Relaxed structures from a DFT study of the reaction CH3* → CH2* + H* on Rh(111) precovered with 6.0 CH3 per nm²

They can include metastable forms and reference structures, such as a clean host or a free molecule. Learned potentials proposed many of the starting structures, and made any amorphous part.

A slab (C6H18Rh64), relaxed in rev-vdW-DF2 with the first 32 atoms held:
88
Lattice="10.7803 0 0 -5.3901 9.336 0 0 0 22.5" pbc="T T F"
Rh 0 1.556 6
Rh 2.695 1.556 6
Rh 5.39 1.556 6
Rh 8.085 1.556 6
Rh -1.347 3.89 6
Rh 1.347 3.89 6
Rh 4.043 3.89 6
Rh 6.738 3.89 6
Rh -2.695 6.224 6
Rh 0 6.224 6
Rh 2.695 6.224 6
Rh 5.39 6.224 6
Rh -4.043 8.558 6
Rh -1.348 8.558 6
Rh 1.348 8.558 6
Rh 4.043 8.558 6
Rh 1.347 0.778 8.2
Rh 4.043 0.778 8.2
Rh 6.738 0.778 8.2
Rh 9.433 0.778 8.2
Rh 0 3.112 8.2
Rh 2.695 3.112 8.2
Rh 5.39 3.112 8.2
Rh 8.085 3.112 8.2
Rh -1.347 5.446 8.2
Rh 1.347 5.446 8.2
Rh 4.043 5.446 8.2
Rh 6.738 5.446 8.2
Rh -2.695 7.78 8.2
Rh 0 7.78 8.2
Rh 2.695 7.78 8.2
Rh 5.39 7.78 8.2
Rh 2.695 0.004 10.394
Rh 5.382 0 10.37
Rh 8.086 0.003 10.382
Rh 10.773 0.005 10.368
Rh 1.345 2.337 10.352
Rh 4.037 2.344 10.38
Rh 6.736 2.328 10.37
Rh 9.424 2.324 10.375
Rh 0.008 4.668 10.364
Rh 2.694 4.672 10.403
Rh 5.374 4.669 10.386
Rh 8.082 4.671 10.351
Rh -1.348 7.018 10.372
Rh 1.356 6.999 10.373
Rh 4.024 6.998 10.376
Rh 6.727 7.008 10.356
Rh 5.38 1.553 12.507
Rh -1.378 3.908 12.505
Rh 6.749 3.905 12.51
Rh -2.683 6.213 12.509
Rh -0.024 6.223 12.513
Rh -4.03 8.539 12.546
Rh 1.33 8.572 12.507
Rh 4.027 8.571 12.548
Rh -0.017 1.586 12.568
Rh 2.679 1.562 12.564
Rh 8.071 1.565 12.648
Rh 1.33 3.893 12.565
Rh 4.079 3.892 12.636
Rh 2.638 6.241 12.646
Rh 5.386 6.219 12.553
Rh -1.346 8.56 12.651
C 1.314 2.315 14.223
C 5.413 7.785 14.201
H 5.417 6.756 14.642
H -4.47 8.302 14.632
H 4.518 8.304 14.628
C 7.969 1.629 14.731
H 0.425 1.782 14.653
H 2.218 1.816 14.656
H 1.293 3.349 14.654
C 4.389 3.686 14.695
C 2.254 6.501 14.687
C -1.269 8.556 14.737
H 1.944 7.531 14.932
H 4.562 2.632 14.966
H 5.254 4.282 15.022
H 1.465 5.811 15.026
H 8.192 0.628 15.134
H 6.962 1.936 15.052
H 8.706 2.357 15.102
H -1.162 7.517 15.086
H -2.196 8.987 15.146
H -0.407 9.152 15.075
H 3.479 4.05 15.193
H 3.197 6.269 15.203
